Relaxed structures: Hf3As2S3

In Hf3As2S3, every As atom was replaced by P, Sb or Bi. Each began in the structure of Hf3As2S3, and the atoms and the lattice relaxed within its symmetry.

Hf3P2S3 (P-62m), relaxed in PBE (VASP):
{"group": "P-62m", "cell": {"a": 7.097, "c": 3.563}, "sites": [["Hf", "3g", 0, 0.401, 0.5], ["P", "2c", "1/3", "2/3", 0], ["S", "3g", 0, 0.7508, 0.5]]}

Hf3Sb2S3 (P-62m), relaxed in PBE (VASP):
{"group": "P-62m", "cell": {"a": 7.301, "c": 4.006}, "sites": [["Hf", "3g", 0, 0.3886, 0.5], ["S", "3g", 0, 0.7423, 0.5], ["Sb", "2c", "1/3", "2/3", 0]]}

Hf3Bi2S3 (P-62m), relaxed in PBE (VASP):
{"group": "P-62m", "cell": {"a": 7.339, "c": 4.179}, "sites": [["Bi", "2c", "1/3", "2/3", 0], ["Hf", "3g", 0, 0.3858, 0.5], ["S", "3g", 0, 0.7394, 0.5]]}

Hf3P2S3 (P-62m), held on the lattice of Hf3As2S3, relaxed in PBE (VASP):
{"group": "P-62m", "cell": {"a": 7.172, "c": 3.695}, "sites": [["Hf", "3g", 0, 0.4006, 0.5], ["P", "2c", "1/3", "2/3", 0], ["S", "3g", 0, 0.7483, 0.5]]}
